Relaxed point defects in ZnSnN2 (P-4m2)

Each is one defect in a periodic cell, named by the atoms that it adds and removes. Nearby atoms may have rearranged, and its site needn't be the most stable one. Unless it was free, the lattice is the bulk crystal's, which may come from another functional.

Sn in place of one N atom (N31Sn17Zn16, charge +1), loosely relaxed in r2SCAN:
64
Lattice="-6.7631 -6.7631 0 6.7631 -6.7631 0 0 -6.7631 9.4034" pbc="T T T"
Zn -3.406 -10.126 0.041
Zn 3.412 -10.122 0.034
Zn -3.355 -6.778 0.033
Zn 3.361 -6.776 0.04
Sn -0.054 -11.833 0.575
N -0.007 -5.071 1.131
N -3.381 -8.451 1.201
N 3.383 -8.45 1.201
N 0.004 -8.415 1.235
N -3.295 -5.069 1.157
N 3.267 -5.069 1.165
N 0.003 -1.724 1.234
Sn 1.823 -11.83 2.444
Sn -1.71 -8.457 2.424
Sn 1.717 -8.454 2.427
Sn -5.048 -8.447 2.426
Sn 5.053 -8.445 2.425
Sn -1.651 -5.07 2.359
Sn 1.631 -5.071 2.371
Sn -1.865 -11.831 2.478
N -1.738 -13.54 3.647
N 1.734 -13.531 3.632
N -5.104 -10.156 3.579
N 5.103 -10.16 3.572
N -1.74 -10.124 3.649
N 1.732 -10.132 3.634
N -1.658 -6.742 3.573
N 1.66 -6.746 3.583
Zn -0.002 -16.922 4.744
Zn 0.001 -13.494 4.697
Zn -3.446 -10.177 4.74
Zn -0.001 -10.169 4.702
Zn 3.442 -10.195 4.719
Zn -3.32 -6.712 4.718
Zn -0.002 -6.742 4.747
Zn 3.322 -6.728 4.739
N -0.004 -15.199 5.829
N -0.004 -8.464 5.831
N 3.383 -8.472 5.766
N -3.38 -8.432 5.767
N -3.411 -11.834 5.917
N 0.003 -11.833 5.873
N 3.412 -11.835 5.917
N 0 -5.068 5.911
Sn 1.728 -8.526 6.95
Sn -1.726 -15.147 6.964
Sn 1.728 -15.138 6.95
Sn -1.726 -8.517 6.966
Sn -5.09 -11.832 7.125
Sn -1.689 -11.833 7.069
Sn 1.694 -11.833 7.072
Sn 5.096 -11.831 7.125
N -1.735 -16.803 8.229
N 1.763 -16.794 8.203
N -5.002 -13.633 8.202
N 5.03 -13.623 8.228
N -1.684 -13.529 8.255
N 1.693 -13.531 8.255
N -1.681 -10.137 8.253
N 1.691 -10.133 8.254
Zn 0.03 -16.274 9.054
Zn 0.031 -7.39 9.054
Zn 0.004 -13.481 9.393
Zn 0.004 -10.189 9.394

Sn in place of one N atom (N31Sn17Zn16, charge +3), loosely relaxed in r2SCAN:
64
Lattice="-6.7631 -6.7631 0 6.7631 -6.7631 0 0 -6.7631 9.4034" pbc="T T T"
Zn 3.334 -6.794 0.002
Zn -0.01 -6.689 0.007
Zn -0.014 -3.442 0.006
Zn 3.329 -3.346 0.005
Zn -3.304 -6.745 0.077
Zn -3.305 -3.4 0.08
Sn 0.598 -11.819 0.379
N 3.33 -5.071 1.086
N 3.381 -8.46 1.175
N -3.379 -8.444 1.178
N -0.012 -8.367 1.241
N -3.162 -5.073 1.234
N 0.046 -5.067 1.165
N -0.01 -1.767 1.236
Sn -1.761 -11.831 2.27
Sn -5.049 -8.452 2.397
Sn 1.715 -8.453 2.397
Sn 5.042 -8.474 2.417
Sn -1.721 -8.426 2.425
Sn 1.712 -5.071 2.351
Sn -1.541 -5.068 2.457
Sn 2.04 -11.834 2.615
N -1.66 -13.484 3.521
N -1.661 -10.181 3.526
N -5.07 -10.157 3.554
N 5.076 -10.13 3.638
N -1.687 -6.768 3.639
N 1.69 -6.747 3.555
N 1.73 -13.571 3.658
N 1.726 -10.097 3.657
Zn -3.385 -13.478 4.648
Zn 0.025 -16.886 4.712
Zn 0.005 -13.494 4.709
Zn -3.385 -10.192 4.651
Zn 0.003 -10.167 4.713
Zn 0.022 -6.775 4.714
Zn 3.41 -13.557 4.799
Zn 3.406 -10.115 4.795
N -0.025 -15.209 5.85
N -3.336 -11.836 5.84
N -3.471 -8.552 5.842
N 3.292 -8.355 5.836
N -0.01 -5.067 5.84
N 0.003 -11.832 5.87
N 3.371 -11.835 5.881
N -0.028 -8.453 5.852
Sn -5.049 -11.835 6.923
Sn -1.764 -15.134 6.952
Sn 5.07 -11.833 7.04
Sn -1.764 -8.53 6.961
Sn 1.637 -15.214 7.063
Sn -1.668 -11.833 7.076
Sn 1.685 -11.833 7.072
Sn 1.639 -8.458 7.056
N -1.818 -16.836 8.148
N 4.958 -13.59 8.156
N -1.701 -13.529 8.256
N 1.66 -13.545 8.262
N -1.704 -10.139 8.258
N 1.658 -10.121 8.262
N 1.61 -17.026 8.369
N -5.15 -13.407 8.368
Zn -0.308 -16.279 9.181
Zn -0.267 -7.37 9.171

Sn in place of one N atom (N31Sn17Zn16, charge +5), loosely relaxed in r2SCAN:
64
Lattice="-6.7631 -6.7631 0 6.7631 -6.7631 0 0 -6.7631 9.4034" pbc="T T T"
Zn 3.487 -10.04 0.013
Zn -3.276 -6.867 0.014
Zn 3.339 -6.744 0.005
Zn 3.34 -3.393 0.001
Sn 1.222 -11.833 0.348
N -0.005 -5.072 1.139
N 3.383 -5.068 1.147
N -3.391 -8.473 1.159
N -0.009 -8.408 1.187
N 3.373 -8.431 1.157
N -0.01 -1.735 1.188
N -3.536 -5.071 1.256
Sn -5.066 -8.474 2.357
Sn 5.049 -8.463 2.366
Sn -1.714 -8.441 2.365
Sn 1.698 -8.431 2.356
Sn -1.627 -5.069 2.372
Sn 1.675 -5.07 2.355
Sn -1.823 -11.831 2.469
Sn 2.081 -11.83 3.086
N -5.093 -10.15 3.544
N 1.669 -6.753 3.545
N -1.662 -13.536 3.561
N -1.665 -10.128 3.563
N 5.024 -10.144 3.555
N -1.743 -6.758 3.552
N 1.666 -13.664 3.713
N 1.667 -10 3.715
Zn -3.415 -10.152 4.659
Zn 6.742 -10.119 4.666
Zn -0.026 -6.779 4.664
Zn 3.35 -6.752 4.655
Zn -0.052 -13.552 4.791
Zn -0.054 -10.109 4.79
Zn 3.447 -10.024 4.821
Zn -3.318 -6.879 4.819
N -3.331 -11.834 5.78
N 3.34 -11.833 5.799
N -0.057 -5.068 5.766
N -0.033 -15.26 5.88
N -0.011 -11.83 5.854
N -3.431 -8.555 5.88
N -0.035 -8.401 5.879
N 3.332 -8.346 5.88
Sn -5.076 -11.832 6.796
Sn -1.738 -15.166 7.025
Sn 5.049 -11.832 6.993
Sn -1.738 -8.498 7.027
Sn 1.653 -15.199 7.058
Sn -1.692 -11.833 7.053
Sn 1.674 -11.831 7.055
Sn 1.652 -8.465 7.056
N -1.787 -16.9 8.186
N 4.974 -13.526 8.187
N 1.66 -17.034 8.279
N -1.688 -13.51 8.262
N 1.677 -13.53 8.255
N -5.102 -13.395 8.279
N -1.688 -10.155 8.263
N 1.675 -10.133 8.255
Zn -0.23 -16.444 9.198
Zn -0.236 -7.224 9.201
Zn 0.004 -13.481 9.39
Zn 0.003 -10.188 9.392

Sn in place of one N atom (N31Sn17Zn16, charge -1), loosely relaxed in r2SCAN:
64
Lattice="-6.7631 -6.7631 0 6.7631 -6.7631 0 0 -6.7631 9.4034" pbc="T T T"
Zn -3.387 -10.136 0.024
Zn 3.399 -10.13 0.02
Zn -3.366 -6.776 0.021
Zn 3.377 -6.774 0.023
Sn -0.028 -11.833 0.703
N -0.006 -5.068 1.131
N -3.379 -8.454 1.191
N 3.383 -8.453 1.193
N 0.002 -8.266 1.227
N -3.282 -5.071 1.162
N 3.271 -5.073 1.165
N 0.002 -1.873 1.228
Sn -1.694 -8.458 2.402
Sn 1.699 -8.453 2.402
Sn -5.063 -8.449 2.402
Sn 5.07 -8.444 2.402
Sn -1.635 -5.07 2.361
Sn 1.625 -5.07 2.36
Sn -1.846 -11.831 2.484
Sn 1.831 -11.83 2.46
N 1.748 -13.55 3.644
N -5.102 -10.16 3.574
N 5.102 -10.158 3.573
N 1.75 -10.113 3.648
N -1.663 -6.744 3.575
N 1.662 -6.742 3.576
N -1.753 -13.559 3.661
N -1.754 -10.104 3.663
Zn 0.001 -16.924 4.743
Zn 0.001 -13.504 4.681
Zn -3.458 -10.166 4.737
Zn 0.001 -10.159 4.684
Zn 3.455 -10.172 4.73
Zn -3.313 -6.728 4.728
Zn 0.001 -6.742 4.744
Zn 3.309 -6.733 4.737
N -0.002 -15.197 5.824
N -0.002 -8.467 5.827
N 3.378 -8.456 5.768
N -3.387 -8.444 5.768
N -3.43 -11.831 5.906
N 0.001 -11.832 5.854
N 3.425 -11.832 5.903
N 0.002 -5.07 5.919
Sn -1.724 -15.149 6.962
Sn 1.721 -15.144 6.962
Sn -1.701 -11.832 7.041
Sn 1.704 -11.832 7.043
Sn -1.726 -8.515 6.962
Sn 1.723 -8.521 6.961
Sn -5.098 -11.832 7.155
Sn 5.1 -11.833 7.15
N -1.759 -16.786 8.187
N 1.773 -16.779 8.183
N -4.989 -13.648 8.181
N 5.006 -13.643 8.188
N -1.687 -13.514 8.234
N 1.694 -13.514 8.238
N 1.694 -10.15 8.238
N -1.686 -10.15 8.233
Zn 0.016 -16.391 9.201
Zn 0.021 -7.277 9.202
Zn 0.001 -13.453 9.368
Zn 0.001 -10.21 9.367

Sn in place of one N atom (N31Sn17Zn16, charge +2, atomic moments summing to 0.8 μB), loosely relaxed in r2SCAN:
64
Lattice="-6.7631 -6.7631 0 6.7631 -6.7631 0 0 -6.7631 9.4034" pbc="T T T"
Zn -3.406 -10.122 0.028
Zn 3.416 -10.132 0.035
Zn -3.349 -6.767 0.035
Zn 3.362 -6.778 0.028
Sn -0.009 -11.833 0.638
N -0.014 -5.072 1.13
N 3.243 -5.069 1.15
N -3.38 -8.45 1.186
N 0.005 -8.403 1.232
N 3.384 -8.45 1.187
N -3.267 -5.068 1.161
N 0.005 -1.738 1.232
Sn 1.722 -8.452 2.417
Sn 5.051 -8.459 2.41
Sn -5.042 -8.449 2.417
Sn -1.713 -8.443 2.409
Sn -1.638 -5.07 2.38
Sn 1.611 -5.07 2.373
Sn -1.957 -11.831 2.5
Sn 1.883 -11.831 2.463
N -1.716 -13.539 3.623
N 1.732 -13.536 3.627
N -5.095 -10.155 3.576
N 5.097 -10.153 3.583
N -1.718 -10.124 3.624
N 1.732 -10.127 3.63
N -1.666 -6.75 3.583
N 1.67 -6.748 3.578
Zn 0 -16.915 4.736
Zn 0.012 -13.494 4.703
Zn 3.433 -13.493 4.731
Zn -3.439 -10.167 4.729
Zn 0.009 -10.169 4.706
Zn 3.435 -10.174 4.732
Zn 0.001 -6.756 4.736
Zn 3.328 -6.734 4.73
N -0.004 -15.202 5.831
N -3.388 -8.455 5.791
N -0.004 -8.464 5.835
N 3.376 -8.447 5.79
N -3.389 -11.832 5.889
N 0.003 -11.832 5.871
N 3.402 -11.834 5.901
N 0.003 -5.071 5.89
Sn -1.721 -15.153 6.972
Sn 1.714 -15.155 6.973
Sn -1.722 -8.512 6.973
Sn 1.715 -8.509 6.973
Sn -5.074 -11.832 7.072
Sn -1.683 -11.833 7.068
Sn 1.694 -11.833 7.068
Sn 5.088 -11.832 7.086
N -1.722 -16.831 8.23
N 1.733 -16.844 8.232
N -5.031 -13.582 8.233
N 5.044 -13.596 8.23
N -1.688 -13.53 8.253
N 1.694 -13.533 8.254
N -1.687 -10.135 8.253
N 1.691 -10.132 8.252
Zn 0.009 -16.274 9.073
Zn 0.01 -7.392 9.075
Zn 0.002 -13.474 9.388
Zn 0.002 -10.196 9.389

Sn in place of one N atom (N31Sn17Zn16, charge +4, atomic moments summing to 0.7 μB), loosely relaxed in r2SCAN:
64
Lattice="-6.7631 -6.7631 0 6.7631 -6.7631 0 0 -6.7631 9.4034" pbc="T T T"
Zn 3.498 -10.044 0.029
Zn -3.265 -6.863 0.029
Zn 0.005 -6.716 0.001
Zn 3.329 -6.741 0.014
Zn 0.004 -3.424 0.001
Zn 3.326 -3.395 0.012
Sn 1.248 -11.835 0.353
N 0.018 -5.07 1.149
N 3.343 -5.067 1.137
N -3.395 -8.47 1.168
N -0.016 -8.406 1.2
N 3.368 -8.434 1.166
N -3.426 -5.071 1.247
N -0.018 -1.734 1.2
Sn -1.703 -11.832 2.3
Sn -5.07 -8.474 2.369
Sn -1.72 -8.461 2.392
Sn 1.694 -8.427 2.37
Sn 5.041 -8.441 2.393
Sn -1.597 -5.069 2.383
Sn 1.701 -5.07 2.365
Sn 2.079 -11.832 3.007
N -1.692 -13.506 3.55
N -1.689 -10.158 3.551
N -5.099 -10.148 3.558
N 5.03 -10.14 3.566
N -1.737 -6.761 3.563
N 1.662 -6.754 3.561
N 1.666 -13.645 3.709
N 1.669 -10.018 3.712
Zn -3.395 -10.17 4.642
Zn 3.367 -6.731 4.646
Zn 6.74 -10.117 4.674
Zn -0.03 -6.781 4.673
Zn -0.078 -13.538 4.758
Zn -0.076 -10.127 4.761
Zn 3.444 -10.038 4.817
Zn -3.323 -6.864 4.813
N -3.338 -11.831 5.8
N 3.339 -11.833 5.818
N -0.066 -5.068 5.78
N -0.039 -15.246 5.875
N -0.017 -11.833 5.859
N -3.439 -8.552 5.873
N -0.042 -8.416 5.874
N 3.325 -8.349 5.875
Sn -5.082 -11.833 6.804
Sn -1.745 -15.166 7.02
Sn 1.647 -15.199 7.05
Sn 5.042 -11.831 7.011
Sn -1.747 -8.499 7.019
Sn 1.645 -8.465 7.048
Sn -1.695 -11.833 7.058
Sn 1.666 -11.833 7.059
N -1.793 -16.892 8.193
N 4.969 -13.535 8.191
N 1.649 -17.027 8.28
N -1.685 -13.515 8.263
N 1.669 -13.536 8.253
N -5.114 -13.402 8.279
N -1.685 -10.15 8.262
N 1.667 -10.128 8.252
Zn -0.241 -16.459 9.223
Zn -0.244 -7.212 9.221

Sn in place of one Zn atom (N32Sn17Zn15, charge +2), loosely relaxed in r2SCAN:
64
Lattice="-6.7631 -6.7631 0 6.7631 -6.7631 0 0 -6.7631 9.4034" pbc="T T T"
Zn 3.381 -10.143 0
Zn -3.336 -6.76 0.026
Zn -0.001 -6.764 0.001
Zn 3.332 -6.76 0.027
Zn 3.38 -3.38 0
N -3.387 -8.454 1.15
N -0.002 -8.46 1.146
N 3.382 -8.453 1.15
N -0.002 -5.069 1.148
N -0.002 -11.828 1.175
N -3.387 -5.068 1.151
N 3.382 -5.068 1.151
N -0.002 -1.699 1.174
Sn -1.685 -8.444 2.348
Sn 1.683 -8.444 2.349
Sn -1.686 -5.08 2.349
Sn 1.683 -5.079 2.349
Sn -1.738 -11.819 2.402
Sn 1.735 -11.82 2.401
Sn -5.027 -8.467 2.401
Sn 5.025 -8.468 2.401
N -1.683 -13.526 3.558
N 1.681 -13.525 3.558
N -5.077 -10.158 3.559
N 5.076 -10.159 3.559
N -1.686 -10.128 3.56
N 1.685 -10.129 3.559
N -1.694 -6.762 3.553
N 1.692 -6.762 3.553
Zn 0 -16.903 4.702
Zn -0.001 -13.529 4.715
Zn -3.382 -10.144 4.702
Zn -0.001 -10.149 4.706
Zn 3.381 -10.144 4.702
Zn -3.378 -6.761 4.699
Zn -0.001 -6.76 4.687
Zn 3.376 -6.762 4.7
N -3.369 -11.839 5.845
N 3.362 -11.839 5.845
N -3.4 -8.448 5.844
N -0.003 -8.442 5.845
N 3.393 -8.448 5.845
N -0.003 -5.08 5.846
N -0.003 -15.221 5.851
N -0.003 -11.834 5.85
Sn -5.059 -11.788 7.003
Sn 5.055 -11.789 7.002
Sn -1.707 -8.498 7.002
Sn 1.703 -8.498 7.003
Sn -1.684 -15.209 7.056
Sn 1.68 -15.209 7.056
Sn -1.683 -11.841 7.056
Sn 1.679 -11.841 7.056
N -5.062 -13.524 8.233
N 5.058 -13.524 8.23
N -1.695 -16.91 8.252
N 1.691 -16.91 8.253
N -1.695 -13.525 8.257
N 1.692 -13.525 8.257
N -1.694 -10.14 8.252
N 1.691 -10.14 8.253
Zn -0.002 -16.864 9.375
Zn -0.002 -10.192 9.378
Sn -0.002 -6.763 9.401

Zn in place of one Sn atom (N64Sn31Zn33, charge -2), relaxed in r2SCAN:
128
Lattice="6.7631 6.7631 -9.4034 6.7631 -6.7631 -9.4034 -6.7631 6.7631 -9.4034" pbc="T T T"
Sn 5.084 5.085 -25.859
N 5.065 6.767 -24.657
Zn 3.385 3.381 -23.505
Zn 3.389 6.765 -23.514
N 3.381 5.075 -22.357
N 6.758 5.078 -22.36
N 3.379 8.454 -22.355
Sn 1.691 5.069 -21.152
Sn 5.075 5.07 -21.158
Sn 1.691 8.454 -21.156
Sn 1.691 1.691 -21.143
Sn 5.074 1.691 -21.143
N 1.692 3.386 -19.963
N 5.069 3.387 -19.957
N 8.455 3.385 -19.962
N 1.691 6.765 -19.958
N 5.07 6.764 -19.958
N 1.691 10.143 -19.958
Zn 0.019 0.044 -18.761
Zn 3.365 0.045 -18.761
Zn 6.76 0.007 -18.803
Zn 10.149 0.007 -18.803
Zn 0.019 3.337 -18.76
Zn 3.365 3.337 -18.761
Zn 6.761 3.375 -18.803
Zn 10.149 3.374 -18.802
Zn 0.003 6.755 -18.797
Zn 3.38 6.755 -18.798
Zn 6.764 6.76 -18.81
Zn 0.003 10.152 -18.798
N 0.027 1.69 -17.653
N 3.357 1.691 -17.652
N 0.004 5.077 -17.657
N 3.379 5.077 -17.658
N 6.764 5.074 -17.654
N -0.001 8.454 -17.658
N 3.384 8.454 -17.659
N 0.004 11.83 -17.658
N 6.764 1.691 -17.645
N 10.147 1.691 -17.645
Sn 5.061 -1.678 -16.456
Sn 8.455 -1.688 -16.456
Sn -1.622 1.69 -16.482
Zn 1.692 1.69 -16.457
Sn 5.007 1.691 -16.482
Sn 8.455 1.69 -16.46
Sn -1.678 5.06 -16.456
Sn 5.062 5.06 -16.456
Sn 8.455 5.07 -16.456
Sn -1.688 8.454 -16.457
Sn 1.692 8.453 -16.45
Sn 5.071 8.454 -16.457
Sn 1.691 -1.62 -16.429
Sn 1.692 5 -16.428
N 1.692 0.032 -15.256
N 5.081 0.004 -15.253
N 8.455 -0.002 -15.253
N 1.692 3.349 -15.256
N -1.698 3.378 -15.254
N 5.082 3.378 -15.254
N 8.455 3.383 -15.253
N -1.693 6.763 -15.258
N 1.692 6.758 -15.268
N 5.075 6.763 -15.258
N -1.693 10.145 -15.259
N 1.691 10.148 -15.268
Zn 0.044 0.018 -14.15
Zn 3.34 0.019 -14.151
Zn 0.044 3.363 -14.151
Zn 3.341 3.362 -14.151
Zn 6.76 -3.382 -14.102
Zn 6.757 0.002 -14.11
Zn -3.374 3.379 -14.111
Zn 6.758 3.379 -14.111
Zn -3.378 6.763 -14.101
Zn 0.008 6.759 -14.11
Zn 3.375 6.759 -14.109
Zn 6.76 6.763 -14.101
Zn 0.008 10.149 -14.11
Zn 3.375 10.149 -14.11
N 3.388 -1.684 -12.956
N 6.765 -1.688 -12.953
N 6.767 1.691 -12.952
N -3.382 5.07 -12.953
N -0.005 5.066 -12.957
N 3.388 5.066 -12.956
N 6.765 5.07 -12.953
N -0.002 8.454 -12.953
N 3.385 8.454 -12.952
N -0.006 1.691 -12.948
N 3.389 1.691 -12.947
N -3.38 8.454 -12.949
Sn 1.691 -1.691 -11.771
Sn 5.071 -1.693 -11.754
Sn -1.688 1.691 -11.758
Sn 1.691 1.691 -11.771
Sn 5.071 1.691 -11.757
Sn -1.687 5.074 -11.755
Sn 1.691 5.072 -11.771
Sn 5.071 5.074 -11.754
Sn 1.691 8.454 -11.756
Sn 5.073 -5.072 -11.739
Sn -5.071 5.075 -11.749
N 5.079 -3.376 -10.553
N 1.692 -0.001 -10.561
N 5.077 0.001 -10.554
N -1.694 3.381 -10.554
N 1.691 3.383 -10.561
N 5.077 3.381 -10.554
N -5.071 6.758 -10.56
N -1.695 6.758 -10.554
N 1.691 6.76 -10.559
N 5.078 6.757 -10.554
Zn 3.382 -0.003 -9.407
Zn -3.383 3.39 -9.394
Zn 0.001 3.385 -9.406
Zn 3.382 3.385 -9.407
N 3.382 -1.689 -8.251
N 0.002 1.691 -8.254
N 3.381 1.691 -8.255
N -3.384 5.068 -8.255
N 0.001 5.071 -8.251
N 3.382 5.071 -8.251
Sn 1.692 1.691 -7.053
N 1.691 0.001 -5.851
N -1.688 3.382 -5.856
N 1.691 3.38 -5.852
N 0 1.691 -3.546
